Relaxed structures: Pnma YCrO3(100) on F-43m SiC(110)

1 cell of YCrO3(100) on 3 of SiC(110), with [001] along [1-1-2]; the film is strained by +1.9% and +0.1% in the plane and −0.8% along its normal. The learned potential PET-MAD placed the film on the substrate, for up to three pairs of terminations. DFT then relaxed up to 6 Å on each side of the interface, with the rest of the substrate held and the rest of the film rigid, and the same atoms of each slab alone.

The strained slab of Pnma YCrO3(100) alone (14 Cr, 42 O and 14 Y atoms), relaxed in r2SCAN+rVV10:
70
Lattice="3.0762 4.3503 0 -6.1523 4.3503 0 0 0 32" pbc="T T F"
O -2.656 2.148 6.933
O -5.962 4.5 6.937
O 0.076 3.012 7.562
Y -1.645 7.091 7.651
Cr -1.744 3.534 7.851
O -3.474 4.495 7.916
Cr -4.965 5.819 7.855
Y 1.338 4.79 8.008
O -1.133 5.233 8.904
O -3.578 6.952 8.892
O 0.473 0.939 9.51
O -2 2.69 9.51
Y -3.175 4.928 10.17
O 1.039 4.36 10.296
Cr -0.173 5.884 10.514
Cr -3.276 8.078 10.513
O -1.398 7.446 10.63
Y -0.214 2.593 10.888
O -1.437 4.84 11.636
O -3.844 6.54 11.633
O 0.095 0.47 12.163
O -2.302 2.169 12.16
Y -1.772 6.931 12.905
O 0.151 3.118 13.062
Cr -1.715 3.735 13.259
Cr -4.791 5.911 13.259
O -3.579 4.353 13.454
Y 1.418 4.889 13.611
O -1.126 5.299 14.356
O -3.525 6.999 14.355
O 0.411 0.95 14.9
O -1.987 2.65 14.904
Y -3.195 4.89 15.647
O 1.035 4.353 15.804
Cr -0.175 5.91 16
Cr -3.252 8.085 15.999
O -1.386 7.467 16.195
Y -0.234 2.58 16.352
O -1.442 4.821 17.094
O -3.838 6.519 17.1
O 0.095 0.47 17.645
O -2.302 2.169 17.642
Y -1.772 6.931 18.387
O 0.151 3.118 18.544
Cr -1.715 3.735 18.741
Cr -4.791 5.911 18.741
O -3.579 4.353 18.936
Y 1.418 4.889 19.093
O -1.126 5.299 19.838
O -3.525 6.999 19.837
O 0.406 0.932 20.379
O -1.986 2.622 20.38
Y -3.202 4.896 21.106
O 1.049 4.384 21.389
Cr -0.186 5.942 21.509
Cr -3.221 8.09 21.514
O -1.379 7.474 21.721
Y -0.255 2.537 21.875
O -1.439 4.802 22.485
O -3.878 6.526 22.485
O 0.141 0.512 23.18
O -2.298 2.238 23.184
Y -1.724 6.984 24.025
O 0.019 2.923 24.155
Cr -1.739 3.926 24.156
Cr -4.602 5.951 24.157
O -3.569 4.375 24.523
Y 1.274 4.702 24.468
O -0.816 5.266 25.112
O -3.648 7.271 25.109
